Relaxed structures from a DFT study of these cases:
- tetrakis(dimethylamido)molybdenum adsorbed on a full inhibitor layer of aniline (bound by aniline → C6H6N* + ½ H2; 2.0 per nm²) on bare W(110)
- the reaction Mo(NMe2)4 → C8H23MoN4* + H* (by C-H scission; Mo(NMe2)4 = tetrakis(dimethylamido)molybdenum) at a full inhibitor layer of aniline (bound by aniline → C6H6N* + ½ H2; 2.0 per nm²) on bare W(110)
- the reaction [C6H5N]H* + Mo(NMe2)4 → [C6H5N]Mo(NMe2)3* + HNMe2 (Mo(NMe2)4 = tetrakis(dimethylamido)molybdenum) at a full inhibitor layer of aniline (bound by aniline → C6H6N* + ½ H2; 2.0 per nm²) on bare W(110)
- the reaction Mo(NMe2)4 → Mo(NMe2)3* + NMe2* (Mo(NMe2)4 = tetrakis(dimethylamido)molybdenum) at a full inhibitor layer of aniline (bound by aniline → C6H6N* + ½ H2; 2.0 per nm²) on bare W(110)
- tetrakis(dimethylamido)molybdenum adsorbed on a full inhibitor layer of aniline (bound by aniline → C6H6N* + ½ H2; 2.0 per nm²), less one molecule per cell, on bare W(110)
- the reaction Mo(NMe2)4 → Mo(NMe2)3* + NMe2* (Mo(NMe2)4 = tetrakis(dimethylamido)molybdenum) at a full inhibitor layer of aniline (bound by aniline → C6H6N* + ½ H2; 2.0 per nm²), less one molecule per cell, on bare W(110)

They can include metastable forms and reference structures, such as a clean host or a free molecule. Learned potentials proposed many of the starting structures, and made any amorphous part.

A slab (C26H42MoN7W84), relaxed in r2SCAN+rVV10 with the first 42 atoms held:
160
Lattice="12.9382 0 0 -5.9863 11.47 0 0 0 30" pbc="T T F"
W 3.862 0.273 6
W 11.586 0.819 6
W 6.373 1.365 6
W 1.159 1.912 6
W 8.883 2.458 6
W 3.669 3.004 6
W -1.545 3.55 6
W 6.179 4.096 6
W 0.965 4.643 6
W 8.69 5.189 6
W 3.476 5.735 6
W -1.738 6.281 6
W 5.986 6.827 6
W 0.772 7.374 6
W 8.497 7.92 6
W 3.283 8.466 6
W -1.931 9.012 6
W 5.793 9.558 6
W 0.579 10.104 6
W -4.635 10.651 6
W 3.09 11.197 6
W 0 0 8.235
W 7.724 0.546 8.235
W 2.51 1.092 8.235
W 10.235 1.639 8.235
W 5.021 2.185 8.235
W -0.193 2.731 8.235
W 7.531 3.277 8.235
W 2.317 3.823 8.235
W 10.042 4.37 8.235
W 4.828 4.916 8.235
W -0.386 5.462 8.235
W 7.338 6.008 8.235
W 2.124 6.554 8.235
W -3.09 7.101 8.235
W 4.635 7.647 8.235
W -0.579 8.193 8.235
W 7.145 8.739 8.235
W 1.931 9.285 8.235
W -3.283 9.832 8.235
W 4.441 10.378 8.235
W -0.772 10.924 8.235
W 8.868 2.473 10.442
W 8.483 7.946 10.444
W 3.867 0.273 10.51
W 11.588 0.834 10.469
W 6.367 1.341 10.476
W 1.177 1.906 10.481
W 3.694 3 10.49
W -1.558 3.551 10.47
W 6.169 4.062 10.476
W 0.961 4.635 10.482
W 8.69 5.211 10.451
W 3.473 5.723 10.457
W -1.709 6.276 10.456
W 5.974 6.82 10.459
W 0.772 7.369 10.475
W 3.282 8.472 10.474
W -1.947 8.998 10.491
W 5.788 9.588 10.469
W 0.571 10.093 10.478
W -4.638 10.655 10.462
W 3.094 11.21 10.473
W 7.504 3.279 12.546
W 7.686 0.531 12.634
W 2.543 1.076 12.613
W 7.355 5.964 12.615
W -3.104 7.001 12.613
W 4.682 7.702 12.617
W 7.144 8.726 12.577
W 1.961 9.32 12.619
W -0.758 10.917 12.641
W 10.167 1.657 12.682
W -0.176 2.728 12.723
W 2.303 3.816 12.737
W 10.094 4.367 12.68
W 4.866 4.952 12.689
W -0.408 5.463 12.657
W 2.171 6.542 12.699
W -0.504 8.183 12.681
W 4.445 10.386 12.693
W 6.948 11.459 12.727
W -3.291 9.841 12.794
W 5.027 2.201 12.944
N 10.031 3.098 14.426
N -0.594 6.93 14.406
C 3.992 6.4 14.527
C 8.615 7.094 14.51
C -1.886 7.479 14.62
C 8.444 8.573 14.554
C 11.009 2.122 14.699
C 5.488 11.145 14.746
C 10.493 0.759 14.788
C 0.374 1.355 14.769
C 4.073 3.917 14.754
C 1.902 5.167 14.844
C 4.778 5.19 14.826
C -2.992 6.56 14.757
H 4.534 7.34 14.793
C -0.527 2.502 14.864
H 9.152 2.851 14.862
C 2.605 3.895 14.89
C 2.557 6.453 14.85
H 7.764 6.497 14.88
C -2.067 8.904 14.899
H 7.456 8.896 14.924
C 6.886 11.465 14.922
N 4.824 2.706 14.96
C -3.39 9.411 14.993
H 1.397 1.537 15.07
H 0.108 7.182 15.097
H 5.181 10.173 15.138
H 7.372 4.346 15.173
H 0.883 5.128 15.214
H -2.812 5.581 15.184
H 9.566 0.581 15.327
H -1.254 9.465 15.346
H 5.659 5.274 15.443
H -5.408 10.768 15.433
H 2.198 3.129 15.542
H 2.195 7.254 15.491
H 6.466 0.042 15.613
H 7.512 2.176 15.628
H -0.285 3.308 15.555
H -3.582 10.292 15.576
H 3.112 0.503 15.918
C 7.705 4.125 16.193
H 8.775 4.336 16.256
N 7.413 2.715 16.5
H 0.085 10.182 16.709
C 0.518 11.191 16.661
Mo 5.082 2.334 16.854
H 7.178 4.767 16.897
H 1.578 11.087 16.946
H 1.681 0.574 16.979
C 2.778 0.613 16.956
H 9.38 2.101 17.054
H 3.318 4.643 17.266
N 5.766 0.622 17.516
N 3.283 1.849 17.496
C 8.388 2.23 17.496
H -2.831 11.217 17.524
H 4.52 5.88 17.652
H 8.059 1.296 17.938
N 5.131 3.901 18.04
C 4.097 4.918 17.978
H 8.476 2.976 18.284
H 1.564 2.484 18.535
C 2.605 2.188 18.73
C 5.604 0.13 18.865
H -0.817 10.59 18.876
H 3.631 5.082 18.961
H 6.614 5.084 19.003
C 6.044 4.148 19.132
H 3.107 3 19.248
H 6.746 3.325 19.243
H 6.569 0.069 19.391
H 4.954 0.793 19.438
H 2.565 1.323 19.41
H 5.492 4.244 20.079

A slab (C26H42MoN7W84, net moment 1 μB), relaxed in r2SCAN+rVV10 with the first 42 atoms held:
160
Lattice="12.9382 0 0 -5.9863 11.47 0 0 0 30" pbc="T T F"
W 3.862 0.273 6
W 11.586 0.819 6
W 6.373 1.365 6
W 1.159 1.912 6
W 8.883 2.458 6
W 3.669 3.004 6
W -1.545 3.55 6
W 6.179 4.096 6
W 0.965 4.643 6
W 8.69 5.189 6
W 3.476 5.735 6
W -1.738 6.281 6
W 5.986 6.827 6
W 0.772 7.374 6
W 8.497 7.92 6
W 3.283 8.466 6
W -1.931 9.012 6
W 5.793 9.558 6
W 0.579 10.104 6
W -4.635 10.651 6
W 3.09 11.197 6
W 0 0 8.235
W 7.724 0.546 8.235
W 2.51 1.092 8.235
W 10.235 1.639 8.235
W 5.021 2.185 8.235
W -0.193 2.731 8.235
W 7.531 3.277 8.235
W 2.317 3.823 8.235
W 10.042 4.37 8.235
W 4.828 4.916 8.235
W -0.386 5.462 8.235
W 7.338 6.008 8.235
W 2.124 6.554 8.235
W -3.09 7.101 8.235
W 4.635 7.647 8.235
W -0.579 8.193 8.235
W 7.145 8.739 8.235
W 1.931 9.285 8.235
W -3.283 9.832 8.235
W 4.441 10.378 8.235
W -0.772 10.924 8.235
W 8.868 2.474 10.442
W 8.484 7.946 10.444
W 3.865 0.271 10.51
W 11.587 0.835 10.47
W 6.367 1.341 10.475
W 1.176 1.907 10.481
W 3.693 3.002 10.492
W -1.558 3.551 10.471
W 6.17 4.064 10.475
W 0.962 4.634 10.483
W 8.691 5.211 10.451
W 3.473 5.723 10.458
W -1.707 6.275 10.455
W 5.974 6.821 10.46
W 0.773 7.368 10.475
W 3.282 8.473 10.474
W -1.947 8.997 10.491
W 5.788 9.589 10.47
W 0.57 10.092 10.476
W -4.638 10.655 10.463
W 3.093 11.211 10.473
W 7.506 3.28 12.543
W 7.686 0.533 12.634
W 2.54 1.074 12.614
W 7.357 5.963 12.615
W -3.101 7 12.613
W 4.683 7.702 12.617
W 7.146 8.725 12.578
W 1.961 9.32 12.617
W -0.758 10.914 12.64
W 10.165 1.658 12.687
W -0.175 2.727 12.724
W 2.306 3.815 12.742
W 10.095 4.369 12.681
W 4.866 4.951 12.69
W -0.406 5.463 12.659
W 2.173 6.543 12.7
W -0.503 8.181 12.68
W 4.445 10.387 12.694
W 6.948 11.457 12.728
W -3.289 9.84 12.797
W 5.022 2.192 12.912
N 10.041 3.105 14.432
N -0.594 6.935 14.408
C 3.991 6.406 14.53
C 8.613 7.094 14.507
C -1.889 7.483 14.618
C 8.439 8.572 14.557
C 11.019 2.127 14.7
C 5.491 11.148 14.747
C 10.499 0.765 14.791
C 0.383 1.353 14.764
C 4.064 3.923 14.756
C 1.899 5.174 14.846
C 4.774 5.192 14.827
C -2.993 6.562 14.756
H 4.534 7.344 14.798
C -0.516 2.503 14.865
H 9.164 2.861 14.872
C 2.599 3.9 14.899
C 2.556 6.459 14.852
H 7.764 6.493 14.875
C -2.073 8.908 14.902
H 7.451 8.892 14.93
C 6.891 11.464 14.92
N 4.814 2.712 14.956
C -3.397 9.409 14.998
H 1.408 1.531 15.059
H 0.105 7.189 15.101
H 5.183 10.177 15.143
H 7.379 4.353 15.194
H 0.879 5.137 15.213
H -2.811 5.584 15.186
H 9.576 0.592 15.338
H 5.658 5.273 15.439
H -1.263 9.471 15.353
H -5.406 10.767 15.435
H 6.665 0.146 15.511
H 2.195 7.262 15.491
H 2.189 3.136 15.551
H -0.271 3.308 15.556
H -3.591 10.287 15.585
H 7.558 2.184 15.66
H 3.123 0.454 15.965
C 7.709 4.139 16.216
H 8.777 4.362 16.283
N 7.432 2.726 16.523
H 0.271 10.207 16.475
C 0.652 11.235 16.539
Mo 5.102 2.32 16.813
H 7.168 4.772 16.919
H 1.684 11.159 16.915
H 1.67 0.63 16.976
C 2.767 0.611 16.988
H 9.379 2.091 17.118
H 3.491 4.756 17.243
N 5.775 0.567 17.379
N 3.309 1.843 17.503
C 8.386 2.258 17.548
H -2.913 11.213 17.594
H 4.756 5.885 17.737
H 8.033 1.345 18.019
C 4.253 4.943 18.002
N 5.197 3.848 18.078
H 8.479 3.029 18.309
H 1.58 2.612 18.43
H -0.807 10.394 18.563
C 2.596 2.272 18.684
C -0.458 11.43 18.67
H 3.745 5.106 18.965
H 6.783 4.791 19.145
H 4.779 0.528 19.222
H 3.117 3.08 19.188
C 6.068 3.954 19.221
H 0.46 11.399 19.278
H 2.481 1.441 19.398
H 6.635 3.034 19.366
H 5.481 4.124 20.136

A slab (C24H35MoN6W84), relaxed in r2SCAN+rVV10 with the first 42 atoms held:
150
Lattice="12.9382 0 0 -5.9863 11.47 0 0 0 30" pbc="T T F"
W 3.862 0.273 6
W 11.586 0.819 6
W 6.373 1.365 6
W 1.159 1.912 6
W 8.883 2.458 6
W 3.669 3.004 6
W -1.545 3.55 6
W 6.179 4.096 6
W 0.965 4.643 6
W 8.69 5.189 6
W 3.476 5.735 6
W -1.738 6.281 6
W 5.986 6.827 6
W 0.772 7.374 6
W 8.497 7.92 6
W 3.283 8.466 6
W -1.931 9.012 6
W 5.793 9.558 6
W 0.579 10.104 6
W -4.635 10.651 6
W 3.09 11.197 6
W 0 0 8.235
W 7.724 0.546 8.235
W 2.51 1.092 8.235
W 10.235 1.639 8.235
W 5.021 2.185 8.235
W -0.193 2.731 8.235
W 7.531 3.277 8.235
W 2.317 3.823 8.235
W 10.042 4.37 8.235
W 4.828 4.916 8.235
W -0.386 5.462 8.235
W 7.338 6.008 8.235
W 2.124 6.554 8.235
W -3.09 7.101 8.235
W 4.635 7.647 8.235
W -0.579 8.193 8.235
W 7.145 8.739 8.235
W 1.931 9.285 8.235
W -3.283 9.832 8.235
W 4.441 10.378 8.235
W -0.772 10.924 8.235
W 8.871 2.475 10.448
W 8.485 7.945 10.449
W 3.863 0.271 10.503
W 11.586 0.835 10.477
W 6.374 1.34 10.455
W 1.173 1.906 10.482
W 3.693 3.004 10.48
W -1.562 3.551 10.477
W 6.173 4.066 10.473
W 0.956 4.635 10.478
W 8.69 5.212 10.459
W 3.473 5.729 10.456
W -1.711 6.273 10.46
W 5.975 6.823 10.464
W 0.773 7.367 10.471
W 3.284 8.476 10.476
W -1.948 8.995 10.484
W 5.789 9.588 10.477
W 0.57 10.089 10.472
W -4.639 10.657 10.465
W 3.098 11.212 10.476
W 7.506 3.28 12.543
W 7.688 0.527 12.616
W 2.532 1.072 12.616
W 7.365 5.962 12.634
W -3.099 7.002 12.625
W 4.697 7.686 12.631
W 7.152 8.721 12.587
W 1.97 9.304 12.615
W -0.758 10.905 12.621
W 10.16 1.66 12.712
W -0.182 2.728 12.734
W 2.297 3.83 12.715
W 10.093 4.367 12.705
W 4.86 4.959 12.691
W -0.408 5.462 12.661
W 2.169 6.55 12.69
W -0.503 8.181 12.679
W 4.454 10.381 12.699
W 6.953 11.462 12.737
W 5.007 2.17 12.845
W -3.291 9.843 12.787
N -0.579 6.943 14.414
N 10.052 3.115 14.463
C 8.633 7.139 14.537
C 4.078 6.335 14.573
C -1.866 7.507 14.625
C -4.466 8.623 14.58
C 11.045 2.144 14.714
C 4.03 3.861 14.701
C 10.523 0.785 14.813
C 0.408 1.348 14.786
N 4.675 2.588 14.797
C 1.917 5.186 14.819
C 2.632 6.441 14.842
C -2.978 6.597 14.778
C 5.504 11.159 14.759
C -0.483 2.51 14.878
C 2.571 3.889 14.862
C 4.801 5.083 14.853
H 7.79 6.534 14.918
H 4.647 7.247 14.857
C -2.028 8.941 14.888
C 6.904 11.464 14.938
H 9.194 2.899 14.961
H 7.491 8.951 14.956
C -3.347 9.463 14.997
H 1.439 1.503 15.093
H 0.126 7.202 15.099
H 5.187 10.187 15.145
H 0.902 5.186 15.198
H -2.815 5.625 15.228
H -1.208 9.507 15.321
H 7.39 0.636 15.376
H 9.613 0.633 15.382
H 5.723 5.08 15.418
H 2.142 3.13 15.507
H 2.292 7.242 15.495
H -5.393 10.766 15.45
H -0.234 3.317 15.564
H -3.506 10.375 15.557
H 7.36 3.59 15.73
H 1.291 10.377 15.675
C 1.203 11.361 16.16
Mo 5.107 1.885 16.536
N 5.867 0.102 16.717
C 7.479 3.66 16.818
H 1.983 11.443 16.934
H 8.441 3.207 17.102
H 7.537 4.728 17.077
H 2.758 0.152 17.304
H 1.518 1.415 17.437
N 6.362 3.019 17.485
H -0.336 9.633 17.509
N 3.52 2.081 17.614
C 2.492 1.077 17.818
H 2.174 3.706 17.785
C -0.366 10.681 17.837
H 3.884 4.119 17.984
C 3.131 3.36 18.196
H -1.347 10.87 18.272
H 0.394 10.797 18.624
H 2.368 0.853 18.888
C 6.476 3.11 18.931
H 7.41 2.658 19.291
H 3.014 3.271 19.285
H 6.473 4.159 19.258
H 5.639 2.6 19.409

A slab (C20H36MoN6W84), relaxed in r2SCAN+rVV10 with the first 42 atoms held:
147
Lattice="12.9382 0 0 -5.9863 11.47 0 0 0 27.5" pbc="T T F"
W 3.862 0.273 6
W 11.586 0.819 6
W 6.373 1.365 6
W 1.159 1.912 6
W 8.883 2.458 6
W 3.669 3.004 6
W -1.545 3.55 6
W 6.179 4.096 6
W 0.965 4.643 6
W 8.69 5.189 6
W 3.476 5.735 6
W -1.738 6.281 6
W 5.986 6.827 6
W 0.772 7.374 6
W 8.497 7.92 6
W 3.283 8.466 6
W -1.931 9.012 6
W 5.793 9.558 6
W 0.579 10.104 6
W -4.635 10.651 6
W 3.09 11.197 6
W 0 0 8.235
W 7.724 0.546 8.235
W 2.51 1.092 8.235
W 10.235 1.639 8.235
W 5.021 2.185 8.235
W -0.193 2.731 8.235
W 7.531 3.277 8.235
W 2.317 3.823 8.235
W 10.042 4.37 8.235
W 4.828 4.916 8.235
W -0.386 5.462 8.235
W 7.338 6.008 8.235
W 2.124 6.554 8.235
W -3.09 7.101 8.235
W 4.635 7.647 8.235
W -0.579 8.193 8.235
W 7.145 8.739 8.235
W 1.931 9.285 8.235
W -3.283 9.832 8.235
W 4.441 10.378 8.235
W -0.772 10.924 8.235
W 8.863 2.474 10.435
W 0.939 4.636 10.444
W 0.789 7.377 10.42
W 3.844 0.256 10.515
W 11.591 0.826 10.463
W 6.365 1.324 10.45
W 1.171 1.907 10.5
W 3.685 3.012 10.503
W -1.57 3.543 10.454
W 6.181 4.083 10.461
W 8.697 5.224 10.469
W 3.478 5.723 10.474
W -1.745 6.297 10.469
W 5.977 6.817 10.489
W 8.506 7.947 10.485
W 3.302 8.471 10.468
W -1.944 9.018 10.506
W 5.804 9.575 10.499
W 0.564 10.086 10.466
W -4.621 10.659 10.495
W 3.095 11.199 10.464
W 7.489 3.268 12.535
W 7.708 0.551 12.562
W 5.06 2.135 12.632
W 10.061 4.367 12.644
W -0.43 5.432 12.566
W 7.384 6.001 12.61
W 2.084 6.598 12.583
W 7.17 8.679 12.613
W 1.942 9.284 12.603
W 0.022 0.011 12.735
W 2.545 1.093 12.69
W 10.168 1.641 12.667
W -0.195 2.729 12.728
W 2.219 3.95 12.722
W 4.668 7.635 12.662
W -0.555 8.161 12.653
W 4.483 10.37 12.676
W 4.925 4.883 12.811
W -3.009 7.04 12.841
W -3.275 9.851 12.836
W -0.727 10.817 12.839
N 3.765 1.967 14.316
N 9.927 3.1 14.387
C 3.78 3.377 14.571
C 2.599 5.504 14.558
C 3.984 6.122 14.55
H 1.492 9.291 14.644
C 10.915 2.137 14.694
H -0.446 6.142 14.72
C 5.447 11.175 14.723
C 10.427 0.77 14.79
C 2.504 4.048 14.824
H 4.028 7.202 14.814
C 12.814 0.073 14.932
C 0.296 1.43 14.878
C -0.626 2.539 14.872
H 9.052 2.897 14.864
H 8.154 7.939 14.87
Mo -1.543 8.802 14.887
H 1.91 11.075 14.872
C 5.03 3.971 14.995
N -2.513 6.655 14.977
N -0.165 10.619 14.986
H 4.17 1.423 15.065
H -1.58 4.767 15.083
C 5.115 5.367 15.059
H 1.832 6.071 15.089
N -3.504 9.591 15.062
H 5.172 10.189 15.114
H 1.303 1.637 15.218
C 1.24 10.25 15.162
H 5.852 3.337 15.311
C -1.344 5.807 15.282
H -5.431 10.839 15.347
H 9.526 0.591 15.367
H -0.39 3.378 15.519
H 5.983 5.875 15.461
H 8.383 6.277 15.549
H 2.826 0.145 15.569
H 1.855 3.68 15.618
C 8.372 8.728 15.59
H 7.445 9.285 15.75
H 6.335 0.982 15.91
H 9.504 4.983 15.872
C 9.396 6.07 15.877
H 1.468 7.795 16.014
C 5.664 0.126 16.071
C -3.321 10.662 16.061
H 4.654 0.492 16.194
H 1.472 10.022 16.211
H -1.052 5.89 16.335
N -0.507 8.225 16.588
H -4.299 8.291 16.557
H -2.469 10.442 16.718
H -4.187 10.75 16.721
H 9.52 6.409 16.912
C 0.81 7.726 16.878
H -0.059 11.128 17.03
H 0.782 6.664 17.189
H -2.375 8.353 17.564
H 1.288 8.271 17.712
C -1.34 8.057 17.756
H -1.358 7.011 18.117
H -0.979 8.67 18.599

A slab (C20H36MoN6W84), relaxed in r2SCAN+rVV10 with the first 42 atoms held:
147
Lattice="12.9382 0 0 -5.9863 11.47 0 0 0 27.5" pbc="T T F"
W 3.862 0.273 6
W 11.586 0.819 6
W 6.373 1.365 6
W 1.159 1.912 6
W 8.883 2.458 6
W 3.669 3.004 6
W -1.545 3.55 6
W 6.179 4.096 6
W 0.965 4.643 6
W 8.69 5.189 6
W 3.476 5.735 6
W -1.738 6.281 6
W 5.986 6.827 6
W 0.772 7.374 6
W 8.497 7.92 6
W 3.283 8.466 6
W -1.931 9.012 6
W 5.793 9.558 6
W 0.579 10.104 6
W -4.635 10.651 6
W 3.09 11.197 6
W 0 0 8.235
W 7.724 0.546 8.235
W 2.51 1.092 8.235
W 10.235 1.639 8.235
W 5.021 2.185 8.235
W -0.193 2.731 8.235
W 7.531 3.277 8.235
W 2.317 3.823 8.235
W 10.042 4.37 8.235
W 4.828 4.916 8.235
W -0.386 5.462 8.235
W 7.338 6.008 8.235
W 2.124 6.554 8.235
W -3.09 7.101 8.235
W 4.635 7.647 8.235
W -0.579 8.193 8.235
W 7.145 8.739 8.235
W 1.931 9.285 8.235
W -3.283 9.832 8.235
W 4.441 10.378 8.235
W -0.772 10.924 8.235
W 8.863 2.474 10.435
W 0.938 4.636 10.444
W 0.789 7.378 10.421
W 3.844 0.256 10.514
W 11.591 0.825 10.464
W 6.364 1.324 10.45
W 1.171 1.907 10.5
W 3.685 3.012 10.503
W -1.57 3.543 10.455
W 6.182 4.083 10.46
W 8.697 5.223 10.469
W 3.478 5.724 10.475
W -1.745 6.296 10.47
W 5.977 6.817 10.489
W 8.506 7.946 10.484
W 3.302 8.472 10.469
W -1.944 9.018 10.506
W 5.804 9.574 10.497
W 0.564 10.086 10.465
W -4.621 10.659 10.495
W 3.094 11.199 10.463
W 7.489 3.27 12.534
W 7.707 0.551 12.561
W 5.057 2.138 12.632
W 10.06 4.365 12.645
W -0.431 5.431 12.566
W 7.384 6.002 12.611
W 2.083 6.598 12.584
W 7.168 8.68 12.611
W 1.94 9.285 12.604
W 0.023 0.008 12.734
W 2.546 1.091 12.689
W 10.169 1.642 12.666
W -0.195 2.728 12.729
W 2.22 3.95 12.72
W 4.669 7.636 12.663
W -0.557 8.162 12.653
W 4.481 10.372 12.677
W 4.928 4.884 12.809
W -3.009 7.04 12.841
W -3.275 9.85 12.838
W -0.727 10.818 12.837
N 3.765 1.961 14.319
N 9.927 3.095 14.387
C 3.783 3.37 14.576
C 2.605 5.499 14.557
C 3.99 6.118 14.55
H 1.487 9.285 14.639
C 10.916 2.134 14.691
H -0.446 6.134 14.716
C 5.449 11.172 14.727
C 10.428 0.765 14.788
C 2.508 4.044 14.822
H 4.035 7.197 14.815
C 12.815 0.071 14.933
C 0.297 1.428 14.873
C -0.625 2.537 14.873
H 9.053 2.891 14.865
H 8.165 7.935 14.878
Mo -1.545 8.793 14.889
H 1.907 11.07 14.87
C 5.035 3.964 14.994
N -2.512 6.65 14.976
N -0.168 10.613 14.986
H 4.179 1.417 15.063
H -1.58 4.76 15.084
C 5.121 5.361 15.056
H 1.838 6.067 15.089
N -3.501 9.593 15.062
H 5.176 10.187 15.119
H 1.305 1.636 15.214
C 1.237 10.244 15.159
H 5.857 3.329 15.307
C -1.343 5.801 15.28
H 9.526 0.587 15.365
H -5.431 10.837 15.35
H -0.391 3.372 15.525
H 5.991 5.867 15.457
H 8.384 6.275 15.548
H 2.846 0.144 15.565
H 1.855 3.677 15.613
C 8.378 8.728 15.593
H 7.447 9.279 15.753
H 6.34 0.977 15.907
H 9.502 4.977 15.868
C 9.396 6.065 15.875
H 1.456 7.789 16.007
C 5.667 0.123 16.072
C -3.314 10.664 16.059
H 4.659 0.491 16.2
H 1.472 10.012 16.206
H -1.049 5.886 16.332
N -0.515 8.221 16.594
H -4.287 8.297 16.562
H -2.471 10.436 16.724
H -4.185 10.765 16.711
H 9.522 6.402 16.91
C 0.804 7.722 16.876
H -0.053 11.125 17.029
H 0.778 6.659 17.188
H -2.376 8.348 17.584
H 1.287 8.266 17.706
C -1.343 8.042 17.765
H -1.365 6.992 18.114
H -0.971 8.642 18.613

A slab (C20H36MoN6W84, net moment 0.5 μB), relaxed in r2SCAN+rVV10 with the first 42 atoms held:
147
Lattice="12.9382 0 0 -5.9863 11.47 0 0 0 27.5" pbc="T T F"
W 3.862 0.273 6
W 11.586 0.819 6
W 6.373 1.365 6
W 1.159 1.912 6
W 8.883 2.458 6
W 3.669 3.004 6
W -1.545 3.55 6
W 6.179 4.096 6
W 0.965 4.643 6
W 8.69 5.189 6
W 3.476 5.735 6
W -1.738 6.281 6
W 5.986 6.827 6
W 0.772 7.374 6
W 8.497 7.92 6
W 3.283 8.466 6
W -1.931 9.012 6
W 5.793 9.558 6
W 0.579 10.104 6
W -4.635 10.651 6
W 3.09 11.197 6
W 0 0 8.235
W 7.724 0.546 8.235
W 2.51 1.092 8.235
W 10.235 1.639 8.235
W 5.021 2.185 8.235
W -0.193 2.731 8.235
W 7.531 3.277 8.235
W 2.317 3.823 8.235
W 10.042 4.37 8.235
W 4.828 4.916 8.235
W -0.386 5.462 8.235
W 7.338 6.008 8.235
W 2.124 6.554 8.235
W -3.09 7.101 8.235
W 4.635 7.647 8.235
W -0.579 8.193 8.235
W 7.145 8.739 8.235
W 1.931 9.285 8.235
W -3.283 9.832 8.235
W 4.441 10.378 8.235
W -0.772 10.924 8.235
W 8.863 2.473 10.434
W 0.939 4.637 10.444
W 0.79 7.378 10.419
W 3.845 0.257 10.515
W 11.591 0.826 10.464
W 6.365 1.324 10.45
W 1.171 1.908 10.5
W 3.684 3.013 10.504
W -1.57 3.543 10.454
W 6.181 4.083 10.461
W 8.696 5.223 10.469
W 3.478 5.723 10.475
W -1.745 6.295 10.468
W 5.976 6.816 10.489
W 8.506 7.946 10.484
W 3.302 8.471 10.467
W -1.945 9.018 10.503
W 5.805 9.575 10.498
W 0.565 10.087 10.467
W -4.621 10.661 10.494
W 3.096 11.198 10.465
W 7.489 3.269 12.535
W 7.708 0.55 12.562
W 5.06 2.134 12.632
W 10.061 4.365 12.644
W -0.43 5.435 12.564
W 7.383 6.001 12.61
W 2.082 6.599 12.586
W -0.559 8.163 12.64
W 7.172 8.681 12.612
W 1.942 9.284 12.605
W 0.023 0.01 12.735
W 2.548 1.091 12.693
W 10.169 1.643 12.666
W -0.195 2.731 12.729
W 2.217 3.951 12.725
W 4.668 7.637 12.662
W 4.483 10.371 12.678
W 4.924 4.883 12.811
W -3.008 7.037 12.839
W -3.276 9.851 12.828
W -0.721 10.819 12.836
N 3.768 1.971 14.32
N 9.924 3.098 14.388
C 3.782 3.381 14.572
C 2.599 5.507 14.563
C 3.984 6.125 14.55
H 1.476 9.241 14.64
C 10.913 2.136 14.694
H -0.446 6.15 14.732
C 5.449 11.176 14.727
C 10.426 0.767 14.789
C 2.504 4.051 14.826
H 4.028 7.205 14.813
C 12.815 0.076 14.934
C 0.295 1.434 14.876
C -0.629 2.54 14.874
H 9.049 2.894 14.864
H 8.183 7.936 14.87
Mo -1.554 8.761 14.913
H 1.924 11.016 14.877
C 5.032 3.975 14.997
N -2.517 6.653 14.985
N -0.161 10.591 14.985
H 4.18 1.431 15.067
H -1.571 4.77 15.082
C 5.116 5.371 15.059
H 1.834 6.075 15.099
N -3.49 9.6 15.055
H 5.176 10.189 15.116
H 1.303 1.641 15.216
C 1.238 10.203 15.163
H 5.853 3.341 15.312
C -1.344 5.811 15.29
H 9.523 0.587 15.364
H -5.431 10.846 15.357
H -0.394 3.378 15.522
H 5.984 5.88 15.46
H 2.856 0.15 15.564
H 1.859 3.682 15.622
H 8.379 6.275 15.552
C -4.553 8.736 15.581
H 7.448 9.283 15.723
H 6.359 0.961 15.889
H 9.498 4.978 15.873
C 9.391 6.065 15.881
C 5.683 0.111 16.062
H 1.399 7.779 16.09
C -3.303 10.669 16.055
H 4.676 0.484 16.185
H 1.463 9.966 16.21
H -1.061 5.891 16.346
H -4.292 8.314 16.557
N -0.572 8.237 16.669
H -2.463 10.439 16.723
H -4.177 10.768 16.705
H 9.514 6.403 16.916
C 0.742 7.724 16.957
H -0.041 11.12 17.024
H 0.707 6.663 17.272
H -2.439 8.369 17.642
C -1.41 8.055 17.83
H 1.229 8.267 17.786
H -1.442 7.003 18.171
H -1.042 8.645 18.687
